Relaxed surfaces of WInAlO6 (P321)

Miller indices refer to the conventional cell with roughly a = 8.5 Å, c = 4.6 Å. A slab's termination, or an adsorbate's site, needn't be the most stable one. Unless it was free, the lattice is the bulk crystal's, which may come from another functional.

A (11-20) slab (9 Al, 9 In, 54 O and 9 W atoms), relaxed in r2SCAN+rVV10 with the first 27 atoms held:
81
Lattice="4.6123 0 0 0 14.7916 0 0 0 26.5217" pbc="T T F"
In 0 4.701 11.64
In 0 10.09 11.64
O 3.339 3.016 11.69
O 1.273 11.775 11.69
O 1.29 1.706 11.76
O 1.111 6.623 11.838
O 3.501 8.168 11.838
O 3.322 13.086 11.76
In 0 0 12.037
W 2.309 2.465 13.196
O 3.501 5.834 13.206
W 0 7.396 13.196
O 1.111 8.958 13.206
W 2.303 12.326 13.196
O 1.29 4.088 13.256
O 3.322 10.703 13.256
O 3.339 0.886 13.472
O 1.273 13.906 13.472
O 3.339 3.494 14.426
O 1.273 11.298 14.426
Al 2.306 5.158 14.488
O 1.111 6.606 14.544
O 3.501 8.186 14.544
Al 2.306 9.634 14.488
O 1.29 1.602 14.571
O 3.322 13.19 14.571
Al 2.306 0 14.882
O 1.3 4.501 7.364
O 3.312 10.291 7.364
O 3.925 1.13 7.505
O 0.688 13.662 7.505
O 3.475 5.797 7.551
O 1.137 8.995 7.551
In 0.31 2.863 7.914
In 4.303 11.928 7.914
In 0 7.396 7.98
W 0 0 8.798
W 2.377 5.01 8.817
W 2.235 9.782 8.817
O 1.372 1.418 8.949
O 3.24 13.374 8.949
O 3.289 3.374 9.035
O 1.323 11.418 9.035
O 1.311 6.514 9.253
O 3.302 8.278 9.253
O 1.229 3.887 10.066
O 3.383 10.905 10.066
O 3.587 0.82 10.247
O 1.026 13.972 10.247
Al 2.353 2.214 10.266
O 3.304 5.792 10.334
O 1.308 8.999 10.334
Al 2.259 12.577 10.266
Al 2.306 7.396 10.672
In 0.044 2.688 15.816
In 4.569 12.103 15.816
O 1.334 4.343 16.021
O 3.279 10.448 16.021
O 3.508 0.791 16.135
O 3.31 5.693 16.083
O 1.302 9.099 16.083
O 1.104 14 16.135
In 0 7.396 16.257
O 1.131 1.506 17.386
O 3.557 3.344 17.434
O 1.055 11.448 17.434
O 3.481 13.285 17.386
W 0 0 17.596
W 2.336 4.87 17.582
W 2.276 9.921 17.582
O 1.142 6.423 17.712
O 3.471 8.368 17.712
Al 2.494 2.174 18.249
Al 2.119 12.617 18.249
Al 2.306 7.396 18.632
O 3.524 0.883 18.828
O 1.611 3.654 18.765
O 3.002 11.137 18.765
O 1.088 13.909 18.828
O 3.182 5.907 18.899
O 1.431 8.885 18.899

A (30-32) slab (21 Al, 21 In, 126 O and 21 W atoms), relaxed in r2SCAN+rVV10:
189
Lattice="8.54 0 0 0 20.2547 0 0 0 27.367" pbc="T T F"
O 4.886 7.201 7.306
O 2.729 19.601 7.394
O 2.367 6.298 7.796
O 1.235 3.96 7.881
O 4.48 1.315 8.145
O 1.438 14.949 8.103
O 1.325 1.525 8.232
O 7.306 1.757 8.26
O 4.361 4.406 8.348
O 1.491 8.833 8.328
In 2.991 2.82 8.414
W 4.07 6.216 8.443
O 4.163 15.273 8.565
In 2.467 16.621 8.591
W 3.994 19.893 8.637
Al 1.28 20.071 8.639
W 8.42 3.102 8.705
O 1.087 18.216 8.726
In 2.836 10.181 8.76
O 4.323 11.413 8.793
O 1.285 11.727 8.848
O 7.231 4.435 8.948
O 4.194 17.985 8.939
Al 1.516 7.28 9.04
O 7.09 11.234 9.031
Al 1.544 13.527 9.037
O 6.968 17.666 9.179
O 5.607 6.419 9.774
O 5.518 19.775 9.837
O 8.495 19.996 9.886
O 2.711 20.237 9.87
O 0.075 6.88 10.038
O 3.04 6.933 9.988
Al 5.54 11.628 10.038
O 5.64 13.514 10.016
O 0.125 13.383 10.098
In 6.87 8.09 10.242
W 8.449 11.389 10.175
O 2.9 13.49 10.193
W 8.354 18.068 10.227
In 6.858 1.04 10.281
Al 6.105 4.748 10.343
W 4.264 14.822 10.278
Al 5.477 17.951 10.391
O 0.173 2.811 10.463
O 5.693 2.839 10.524
O 5.511 9.619 10.465
O 2.871 2.816 10.587
In 7.298 14.775 10.587
O 0.247 16.264 10.645
O 0.029 9.585 10.687
O 2.886 16.128 10.691
O 5.636 16.13 10.696
O 2.821 9.453 10.892
O 7.056 11.785 11.426
O 4.621 4.752 11.529
O 1.45 5.03 11.612
O 1.31 18.213 11.579
O 7.053 18.33 11.571
O 7.307 5.03 11.679
O 1.274 11.428 11.698
O 4.439 11.535 11.662
W 4.308 2.879 11.849
Al 1.39 3.145 11.798
O 4.284 18.359 11.796
In 2.618 19.831 11.95
In 3.278 6.31 11.987
W 4.317 9.698 11.983
Al 1.662 16.41 12.03
O 1.277 1.191 12.124
W 0.13 6.333 12.057
Al 1.368 9.603 12.101
O 4.323 1.019 12.239
O 1.408 7.686 12.239
O 7.261 7.612 12.308
O 4.663 7.831 12.329
In 2.723 12.858 12.258
O 4.272 14.401 12.285
O 7.058 0.834 12.379
O 1.335 14.544 12.467
O 7.073 14.418 12.622
O 2.826 3.264 13.007
O 0.105 3.044 13.217
O 5.524 2.898 13.302
O 2.91 9.796 13.298
O 5.733 9.759 13.335
O 0.262 16.463 13.427
O 2.919 16.705 13.389
W 0.005 1.141 13.521
O 0.122 9.843 13.509
In 7.015 11.453 13.495
O 5.626 16.641 13.47
Al 5.505 14.755 13.591
Al 6.006 7.877 13.683
W 4.334 18.004 13.683
In 7.411 18.004 13.683
Al 5.505 1 13.776
W 0.005 14.613 13.846
In 7.015 4.302 13.872
O 0.122 5.911 13.858
O 5.626 19.368 13.897
O 0.262 19.546 13.94
O 5.733 5.995 14.032
O 2.919 19.304 13.978
O 2.91 5.958 14.069
O 0.105 12.711 14.15
O 5.524 12.856 14.065
O 2.826 12.491 14.36
O 7.073 1.336 14.745
O 1.335 1.21 14.9
O 4.663 7.924 15.038
O 7.058 14.92 14.988
O 4.272 1.353 15.082
In 2.723 2.896 15.109
O 1.408 8.068 15.128
O 7.261 8.142 15.059
O 4.323 14.735 15.128
O 1.277 14.564 15.243
Al 1.368 6.152 15.266
W 0.13 9.422 15.31
Al 1.662 19.599 15.337
W 4.317 6.056 15.384
In 3.278 9.444 15.38
In 2.618 16.178 15.417
W 4.308 12.875 15.518
Al 1.39 12.609 15.569
O 4.284 17.65 15.571
O 4.439 4.219 15.705
O 1.274 4.327 15.669
O 7.307 10.724 15.688
O 1.45 10.725 15.755
O 4.621 11.003 15.838
O 7.053 17.679 15.796
O 1.31 17.796 15.787
O 7.056 3.969 15.941
O 2.821 6.302 16.475
O 0.029 6.169 16.68
O 0.247 19.745 16.722
O 2.886 19.881 16.676
O 5.636 19.879 16.67
In 7.298 0.979 16.78
O 2.871 12.939 16.78
O 5.693 12.916 16.843
O 5.511 6.136 16.902
O 0.173 12.943 16.904
Al 6.105 11.007 17.024
Al 5.477 18.058 16.976
W 4.264 0.932 17.089
In 6.87 7.664 17.124
In 6.858 14.715 17.086
W 8.354 17.941 17.14
O 2.9 2.264 17.174
W 8.449 4.365 17.192
O 0.125 2.371 17.269
Al 5.54 4.126 17.329
O 0.075 8.875 17.329
O 5.64 2.241 17.351
O 3.04 8.822 17.379
O 2.711 15.772 17.497
O 8.495 16.013 17.481
O 5.518 16.234 17.53
O 5.607 9.335 17.593
O 6.968 18.343 18.188
Al 1.544 2.228 18.33
O 7.09 4.52 18.336
Al 1.516 8.474 18.327
O 7.231 11.319 18.419
O 4.194 18.024 18.428
O 1.285 4.027 18.519
O 4.323 4.342 18.574
In 2.836 5.573 18.607
O 1.087 17.793 18.641
W 8.42 12.653 18.662
Al 1.28 15.938 18.727
W 3.994 16.116 18.73
O 4.163 0.482 18.802
In 2.467 19.388 18.776
W 4.07 9.538 18.924
O 1.491 6.922 19.039
O 4.361 11.349 19.019
In 2.991 12.934 18.953
O 7.306 13.998 19.107
O 1.325 14.229 19.135
O 4.48 14.439 19.222
O 1.438 0.805 19.264
O 1.235 11.795 19.486
O 2.367 9.456 19.571
O 2.729 16.408 19.973
O 4.886 8.553 20.061

A (10-10) slab (6 Al, 6 In, 36 O and 6 W atoms), relaxed in r2SCAN+rVV10:
54
Lattice="4.6123 0 0 0 8.54 0 0 0 30.3127" pbc="T T F"
O 3.9 0.118 7.479
O 1.54 7.392 7.692
O 1.788 1.815 8.25
W 2.557 0.151 8.523
In 0.388 6.622 9.131
Al 2.444 2.706 9.658
O 3.189 7.125 9.732
O 3.537 4.101 9.806
O 3.373 1.256 9.989
O 1.22 8.156 10.439
O 1.077 2.822 10.747
O 1.185 5.506 10.672
W 4.523 4.221 11.419
Al 2.306 6.917 11.376
In 0.117 0.992 11.503
O 3.508 5.633 12.123
O 3.451 2.917 12.241
O 3.325 8.214 12.362
O 1.062 4.218 13
O 1.269 7.158 13.042
O 1.28 1.398 13.207
Al 2.261 2.949 13.688
W 2.325 8.494 13.942
In 0.019 5.773 14.127
O 3.344 1.467 14.472
O 3.29 4.182 14.731
O 3.352 7.252 14.946
O 1.26 2.982 15.367
O 1.322 8.452 15.582
O 1.268 5.737 15.841
In 4.594 1.503 16.186
W 2.287 4.224 16.37
Al 2.351 7.219 16.624
O 3.333 5.668 17.105
O 3.344 2.888 17.271
O 3.55 8.488 17.313
O 1.287 3.944 17.951
O 1.161 7.187 18.072
O 1.104 1.363 18.19
In 4.495 5.262 18.81
Al 2.307 2.647 18.937
W 0.089 8.491 18.894
O 3.427 1.236 19.641
O 3.535 7.092 19.566
O 3.392 3.886 19.874
O 1.239 5.526 20.323
O 1.075 8.371 20.507
O 1.424 2.855 20.581
Al 2.168 6.976 20.655
In 4.225 2.352 21.182
W 2.055 4.421 21.79
O 2.825 6.085 22.062
O 3.072 3.122 22.62
O 0.712 4.388 22.833

A (11-20) slab (15 Al, 15 In, 90 O and 15 W atoms), relaxed in r2SCAN+rVV10 with the first 52 atoms held:
135
Lattice="4.6123 0 0 0 14.7916 0 0 0 35.0616" pbc="T T F"
O 3.339 0.886 13.472
O 1.273 13.906 13.472
O 3.339 3.494 14.426
O 1.273 11.298 14.426
Al 2.306 5.158 14.488
O 1.111 6.606 14.544
O 3.501 8.186 14.544
Al 2.306 9.634 14.488
O 1.29 1.602 14.571
O 3.322 13.19 14.571
Al 2.306 0 14.882
In 0 2.695 15.91
In 0 12.097 15.91
O 1.273 4.38 15.96
O 3.322 5.69 16.03
O 1.29 9.101 16.03
O 3.339 10.412 15.96
O 3.501 0.772 16.108
O 1.111 14.019 16.108
In 0 7.396 16.307
W 0 0 17.466
O 1.111 1.562 17.476
O 3.322 3.307 17.526
W 2.303 4.931 17.466
W 2.309 9.861 17.466
O 1.29 11.484 17.526
O 3.501 13.229 17.476
O 1.273 6.51 17.742
O 3.339 8.282 17.742
O 1.273 3.902 18.696
O 3.339 10.89 18.696
O 3.501 0.79 18.814
Al 2.306 2.238 18.758
O 3.322 5.794 18.841
O 1.29 8.998 18.841
Al 2.306 12.554 18.758
O 1.111 14.002 18.814
Al 2.306 7.396 19.152
O 3.339 3.016 20.23
In 0 4.701 20.18
In 0 10.09 20.18
O 1.273 11.775 20.23
O 1.29 1.706 20.3
O 3.322 13.086 20.3
O 1.111 6.623 20.378
O 3.501 8.168 20.378
In 0 0 20.577
W 2.309 2.465 21.736
O 3.501 5.834 21.746
W 0 7.396 21.736
O 1.111 8.958 21.746
W 2.303 12.326 21.736
O 1.304 4.516 7.356
O 3.308 10.276 7.356
O 3.941 1.142 7.48
O 3.48 5.808 7.526
O 1.132 8.984 7.526
O 0.672 13.65 7.48
In 0.337 2.867 7.92
In 4.275 11.925 7.92
In 0 7.396 7.995
W 0 0 8.764
W 2.398 5.019 8.796
W 2.214 9.773 8.796
O 1.386 1.404 8.939
O 3.226 13.388 8.939
O 3.301 3.382 9.016
O 1.311 11.41 9.016
O 1.315 6.508 9.258
O 3.297 8.284 9.258
O 1.241 3.864 10.032
O 3.371 10.927 10.032
O 3.596 0.833 10.22
O 1.016 13.959 10.22
Al 2.364 2.22 10.265
O 3.311 5.791 10.324
O 1.301 9 10.324
Al 2.248 12.571 10.265
Al 2.306 7.396 10.692
In 0.053 4.687 11.591
In 4.56 10.104 11.591
O 3.352 3.026 11.695
O 1.26 11.766 11.695
O 1.31 1.705 11.759
O 1.107 6.609 11.85
O 3.505 8.182 11.85
O 3.302 13.087 11.759
In 0 0 11.973
W 2.315 2.462 13.204
O 3.508 5.835 13.203
W 0 7.396 13.209
O 1.105 8.957 13.203
W 2.297 12.33 13.204
O 1.292 4.086 13.251
O 3.32 10.706 13.251
O 1.266 4.067 21.842
O 3.347 10.725 21.842
O 3.355 0.903 22.028
O 1.257 13.889 22.028
O 3.334 3.513 22.949
O 1.278 11.279 22.949
O 1.309 1.56 23.103
Al 2.326 5.157 23.112
O 1.119 6.591 23.077
O 3.493 8.201 23.077
Al 2.287 9.634 23.112
O 3.303 13.232 23.103
Al 2.306 0 23.498
In 0.047 2.679 24.322
In 4.565 12.112 24.322
O 1.338 4.332 24.596
O 3.274 10.46 24.596
O 3.506 0.806 24.713
O 3.319 5.692 24.654
O 1.293 9.1 24.654
O 1.106 13.986 24.713
In 0 7.396 24.791
O 1.125 1.503 25.932
O 3.487 13.289 25.932
O 3.565 3.34 25.964
O 1.047 11.452 25.964
W 0 0 26.175
W 2.341 4.86 26.157
W 2.272 9.931 26.157
O 1.146 6.42 26.257
O 3.466 8.371 26.257
Al 2.507 2.162 26.774
Al 2.106 12.63 26.774
Al 2.306 7.396 27.178
O 1.633 3.635 27.331
O 2.979 11.157 27.331
O 3.522 0.88 27.399
O 1.09 13.912 27.399
O 3.176 5.907 27.468
O 1.436 8.885 27.468
